Relaxed surfaces of TiNb2S6 (P3m1)

Miller indices refer to the conventional cell with roughly a = 3.4 Å, c = 17.9 Å. A slab's termination, or an adsorbate's site, needn't be the most stable one. Unless it was free, the lattice is the bulk crystal's, which may come from another functional.

A (0001) slab (8 Nb, 24 S and 4 Ti atoms), relaxed in RPBE with the first 12 atoms held:
36
Lattice="3.3551 0 0 0 11.641 0 0 0 29.8857" pbc="T T F"
S 0 1.943 13.505
S 1.678 4.854 13.515
S 0 7.764 13.505
S 1.678 10.675 13.515
Nb 1.678 0.968 15.069
Nb 0 3.869 15.069
Nb 1.678 6.789 15.069
Nb 0 9.69 15.069
S 0 1.943 16.633
S 1.678 4.854 16.623
S 0 7.763 16.633
S 1.678 10.675 16.623
S 1.678 0.958 5.514
S 0 3.868 5.519
S 1.678 6.779 5.514
S 0 9.688 5.519
Nb 1.678 2.892 7.088
Nb 0 5.807 7.088
Nb 1.678 8.713 7.088
Nb 0 11.627 7.088
S 1.678 0.958 8.661
S 0 3.868 8.656
S 1.678 6.779 8.661
S 0 9.688 8.656
S 1.678 0.974 21.472
S 0 3.884 21.472
S 1.678 6.794 21.472
S 0 9.705 21.472
Ti 0 0.003 22.93
Ti 1.678 2.913 22.93
Ti 0 5.823 22.93
Ti 1.678 8.734 22.93
S 0 1.942 24.39
S 1.678 4.852 24.39
S 0 7.763 24.39
S 1.678 10.673 24.39

A (0001) slab with CO added as an adsorbate (1 C, 16 Nb, 1 O, 48 S and 8 Ti atoms), relaxed in RPBE with the first 48 atoms held:
74
Lattice="6.7103 0 0 0 11.641 0 0 0 29.8857" pbc="T T F"
S 1.678 0.946 4.269
S 5.033 0.946 4.269
S 0 3.856 4.274
S 3.355 3.856 4.274
S 1.678 6.767 4.269
S 5.033 6.767 4.269
S 0 9.677 4.274
S 3.355 9.677 4.274
Nb 1.678 2.881 5.842
Nb 5.033 2.881 5.842
Nb 0 5.795 5.842
Nb 3.355 5.795 5.842
Nb 1.678 8.701 5.842
Nb 5.033 8.701 5.842
Nb 0 11.616 5.842
Nb 3.355 11.616 5.842
S 1.678 0.946 7.415
S 5.033 0.946 7.415
S 0 3.856 7.41
S 3.355 3.856 7.41
S 1.678 6.767 7.415
S 5.033 6.767 7.415
S 0 9.676 7.41
S 3.355 9.676 7.41
S 0 1.943 12.255
S 3.355 1.943 12.255
S 1.678 4.854 12.265
S 5.033 4.854 12.265
S 0 7.764 12.255
S 3.355 7.764 12.255
S 1.678 10.675 12.265
S 5.033 10.675 12.265
Nb 1.678 0.968 13.819
Nb 5.033 0.968 13.819
Nb 0 3.869 13.819
Nb 3.355 3.869 13.819
Nb 1.678 6.789 13.819
Nb 5.033 6.789 13.819
Nb 0 9.69 13.819
Nb 3.355 9.69 13.819
S 0 1.943 15.383
S 3.355 1.943 15.383
S 1.678 4.854 15.373
S 5.033 4.854 15.373
S 0 7.763 15.383
S 3.355 7.763 15.383
S 1.678 10.675 15.373
S 5.033 10.675 15.373
S 2.181 2.824 20.186
S 5.537 2.822 20.186
S 0.465 5.734 20.185
S 3.822 5.733 20.185
S 2.181 8.642 20.186
S 5.537 8.644 20.186
S 0.466 11.553 20.187
S 3.821 11.553 20.186
Ti 0.434 1.849 21.648
Ti 3.793 1.849 21.646
Ti 2.211 4.757 21.645
Ti 5.567 4.761 21.647
Ti 0.437 7.669 21.647
Ti 3.79 7.67 21.647
Ti 2.211 10.582 21.648
Ti 5.567 10.577 21.649
S 2.182 0.875 23.11
S 5.536 0.877 23.111
S 0.467 3.786 23.11
S 3.82 3.786 23.109
S 2.181 6.697 23.11
S 5.537 6.695 23.11
S 0.466 9.606 23.111
S 3.821 9.606 23.111
C 5.007 3.292 27.371
O 4.174 4.061 27.488

A (0001) slab (16 Nb, 48 S and 8 Ti atoms), relaxed in RPBE with the first 48 atoms held:
72
Lattice="6.7103 0 0 0 11.641 0 0 0 29.8857" pbc="T T F"
S 1.678 0.946 4.269
S 5.033 0.946 4.269
S 0 3.856 4.274
S 3.355 3.856 4.274
S 1.678 6.767 4.269
S 5.033 6.767 4.269
S 0 9.677 4.274
S 3.355 9.677 4.274
Nb 1.678 2.881 5.842
Nb 5.033 2.881 5.842
Nb 0 5.795 5.842
Nb 3.355 5.795 5.842
Nb 1.678 8.701 5.842
Nb 5.033 8.701 5.842
Nb 0 11.616 5.842
Nb 3.355 11.616 5.842
S 1.678 0.946 7.415
S 5.033 0.946 7.415
S 0 3.856 7.41
S 3.355 3.856 7.41
S 1.678 6.767 7.415
S 5.033 6.767 7.415
S 0 9.676 7.41
S 3.355 9.676 7.41
S 0 1.943 12.255
S 3.355 1.943 12.255
S 1.678 4.854 12.265
S 5.033 4.854 12.265
S 0 7.764 12.255
S 3.355 7.764 12.255
S 1.678 10.675 12.265
S 5.033 10.675 12.265
Nb 1.678 0.968 13.819
Nb 5.033 0.968 13.819
Nb 0 3.869 13.819
Nb 3.355 3.869 13.819
Nb 1.678 6.789 13.819
Nb 5.033 6.789 13.819
Nb 0 9.69 13.819
Nb 3.355 9.69 13.819
S 0 1.943 15.383
S 3.355 1.943 15.383
S 1.678 4.854 15.373
S 5.033 4.854 15.373
S 0 7.763 15.383
S 3.355 7.763 15.383
S 1.678 10.675 15.373
S 5.033 10.675 15.373
S 2.181 2.824 20.186
S 5.537 2.822 20.186
S 0.465 5.734 20.185
S 3.822 5.733 20.185
S 2.181 8.642 20.186
S 5.537 8.644 20.186
S 0.466 11.553 20.187
S 3.821 11.553 20.186
Ti 0.434 1.849 21.648
Ti 3.793 1.849 21.646
Ti 2.211 4.757 21.645
Ti 5.567 4.761 21.647
Ti 0.437 7.669 21.647
Ti 3.79 7.67 21.647
Ti 2.211 10.582 21.648
Ti 5.567 10.577 21.649
S 2.182 0.875 23.11
S 5.536 0.877 23.111
S 0.467 3.786 23.11
S 3.82 3.786 23.109
S 2.181 6.697 23.11
S 5.537 6.695 23.11
S 0.466 9.606 23.111
S 3.821 9.606 23.111

A (0001) slab with CO2H added as an adsorbate (1 C, 1 H, 16 Nb, 2 O, 48 S and 8 Ti atoms), relaxed in RPBE with the first 48 atoms held:
76
Lattice="6.7103 0 0 0 11.641 0 0 0 29.8857" pbc="T T F"
S 1.678 0.946 4.269
S 5.033 0.946 4.269
S 0 3.856 4.274
S 3.355 3.856 4.274
S 1.678 6.767 4.269
S 5.033 6.767 4.269
S 0 9.677 4.274
S 3.355 9.677 4.274
Nb 1.678 2.881 5.842
Nb 5.033 2.881 5.842
Nb 0 5.795 5.842
Nb 3.355 5.795 5.842
Nb 1.678 8.701 5.842
Nb 5.033 8.701 5.842
Nb 0 11.616 5.842
Nb 3.355 11.616 5.842
S 1.678 0.946 7.415
S 5.033 0.946 7.415
S 0 3.856 7.41
S 3.355 3.856 7.41
S 1.678 6.767 7.415
S 5.033 6.767 7.415
S 0 9.676 7.41
S 3.355 9.676 7.41
S 0 1.943 12.255
S 3.355 1.943 12.255
S 1.678 4.854 12.265
S 5.033 4.854 12.265
S 0 7.764 12.255
S 3.355 7.764 12.255
S 1.678 10.675 12.265
S 5.033 10.675 12.265
Nb 1.678 0.968 13.819
Nb 5.033 0.968 13.819
Nb 0 3.869 13.819
Nb 3.355 3.869 13.819
Nb 1.678 6.789 13.819
Nb 5.033 6.789 13.819
Nb 0 9.69 13.819
Nb 3.355 9.69 13.819
S 0 1.943 15.383
S 3.355 1.943 15.383
S 1.678 4.854 15.373
S 5.033 4.854 15.373
S 0 7.763 15.383
S 3.355 7.763 15.383
S 1.678 10.675 15.373
S 5.033 10.675 15.373
S 5.025 0.995 20.73
S 1.662 6.751 20.726
S 5.017 6.767 20.738
S 1.655 0.96 20.783
S 3.34 3.868 20.751
S 6.691 3.871 20.751
S 0.003 9.719 20.796
S 3.319 9.708 20.777
Ti 3.396 0.055 22.177
Ti 6.629 0.062 22.217
Ti 1.663 2.914 22.222
Ti 5.018 2.941 22.237
Ti 3.347 5.786 22.214
Ti 6.686 5.786 22.218
Ti 1.663 8.596 22.169
Ti 5.02 8.7 22.163
S 3.341 1.939 23.685
S 6.689 1.943 23.696
S 1.662 4.838 23.683
S 5.017 4.848 23.701
S 3.341 7.735 23.661
S 6.692 7.738 23.659
S 1.674 10.661 23.665
S 5.013 10.661 23.669
H 3.594 10.677 25.414
C 1.672 10.619 25.585
O 2.888 10.631 26.11
O 0.635 10.574 26.175

A (0001) slab with CO2H added as an adsorbate (1 C, 1 H, 16 Nb, 2 O, 48 S and 8 Ti atoms), relaxed in RPBE with the first 48 atoms held:
76
Lattice="6.7103 0 0 0 11.641 0 0 0 29.8857" pbc="T T F"
S 0 1.945 4.255
S 3.355 1.945 4.255
S 1.678 4.855 4.255
S 5.033 4.855 4.255
S 0 7.765 4.255
S 3.355 7.765 4.255
S 1.678 10.675 4.255
S 5.033 10.675 4.255
Ti 0 0.005 5.714
Ti 3.355 0.005 5.714
Ti 1.678 2.916 5.714
Ti 5.033 2.916 5.714
Ti 0 5.826 5.714
Ti 3.355 5.826 5.714
Ti 1.678 8.736 5.714
Ti 5.033 8.736 5.714
S 1.678 0.977 7.172
S 5.033 0.977 7.172
S 0 3.887 7.172
S 3.355 3.887 7.172
S 1.678 6.797 7.172
S 5.033 6.797 7.172
S 0 9.707 7.172
S 3.355 9.707 7.172
S 0 1.943 12.003
S 3.355 1.943 12.003
S 1.678 4.854 12.013
S 5.033 4.854 12.013
S 0 7.763 12.003
S 3.355 7.763 12.003
S 1.678 10.675 12.013
S 5.033 10.675 12.013
Nb 1.678 0.968 13.567
Nb 5.033 0.968 13.567
Nb 0 3.869 13.567
Nb 3.355 3.869 13.567
Nb 1.678 6.789 13.567
Nb 5.033 6.789 13.567
Nb 0 9.69 13.567
Nb 3.355 9.69 13.567
S 0 1.943 15.13
S 3.355 1.943 15.13
S 1.678 4.854 15.12
S 5.033 4.854 15.12
S 0 7.764 15.13
S 3.355 7.764 15.13
S 1.678 10.675 15.12
S 5.033 10.675 15.12
S 1.698 0.976 19.949
S 5.051 0.996 19.899
S 0.011 3.873 19.915
S 3.384 3.876 19.914
S 1.693 6.787 19.927
S 0.03 9.708 19.903
S 3.355 9.709 19.92
S 5.049 6.784 20.094
Nb 3.421 0.007 21.484
Nb 5.05 2.91 21.495
Nb 1.7 2.963 21.493
Nb 0.118 5.739 21.529
Nb 3.274 5.741 21.524
Nb 1.683 8.717 21.481
Nb 5.057 8.844 21.487
Nb 6.686 11.639 21.481
S 1.697 0.969 23.022
S 5.053 6.809 23.008
S 5.055 0.986 23.077
S 0.018 3.842 23.093
S 3.378 3.849 23.098
S 1.693 6.805 23.104
S 0.035 9.719 23.07
S 3.35 9.717 23.071
H 4.111 8.493 24.778
C 5.03 6.799 24.95
O 5.518 5.883 25.539
O 4.432 7.859 25.472

A (0001) slab (16 Nb, 48 S and 8 Ti atoms), relaxed in RPBE with the first 48 atoms held:
72
Lattice="6.7103 0 0 0 11.641 0 0 0 29.8857" pbc="T T F"
S 0 1.945 4.255
S 3.355 1.945 4.255
S 1.678 4.855 4.255
S 5.033 4.855 4.255
S 0 7.765 4.255
S 3.355 7.765 4.255
S 1.678 10.675 4.255
S 5.033 10.675 4.255
Ti 0 0.005 5.714
Ti 3.355 0.005 5.714
Ti 1.678 2.916 5.714
Ti 5.033 2.916 5.714
Ti 0 5.826 5.714
Ti 3.355 5.826 5.714
Ti 1.678 8.736 5.714
Ti 5.033 8.736 5.714
S 1.678 0.977 7.172
S 5.033 0.977 7.172
S 0 3.887 7.172
S 3.355 3.887 7.172
S 1.678 6.797 7.172
S 5.033 6.797 7.172
S 0 9.707 7.172
S 3.355 9.707 7.172
S 0 1.943 12.003
S 3.355 1.943 12.003
S 1.678 4.854 12.013
S 5.033 4.854 12.013
S 0 7.763 12.003
S 3.355 7.763 12.003
S 1.678 10.675 12.013
S 5.033 10.675 12.013
Nb 1.678 0.968 13.567
Nb 5.033 0.968 13.567
Nb 0 3.869 13.567
Nb 3.355 3.869 13.567
Nb 1.678 6.789 13.567
Nb 5.033 6.789 13.567
Nb 0 9.69 13.567
Nb 3.355 9.69 13.567
S 0 1.943 15.13
S 3.355 1.943 15.13
S 1.678 4.854 15.12
S 5.033 4.854 15.12
S 0 7.764 15.13
S 3.355 7.764 15.13
S 1.678 10.675 15.12
S 5.033 10.675 15.12
S 1.698 0.943 20.005
S 5.053 0.945 20
S 0.02 3.854 19.997
S 3.375 3.854 19.998
S 1.697 6.764 20.001
S 5.053 6.764 20.006
S 0.021 9.677 19.998
S 3.375 9.677 19.998
Nb 1.697 2.884 21.572
Nb 5.053 2.879 21.572
Nb 0.025 5.786 21.571
Nb 3.371 5.786 21.571
Nb 1.698 8.7 21.571
Nb 5.052 8.707 21.571
Nb 0.017 11.611 21.572
Nb 3.378 11.611 21.572
S 1.698 0.943 23.138
S 5.053 0.945 23.143
S 0.02 3.854 23.146
S 3.375 3.854 23.145
S 1.698 6.764 23.141
S 5.053 6.764 23.136
S 0.021 9.677 23.144
S 3.375 9.677 23.145
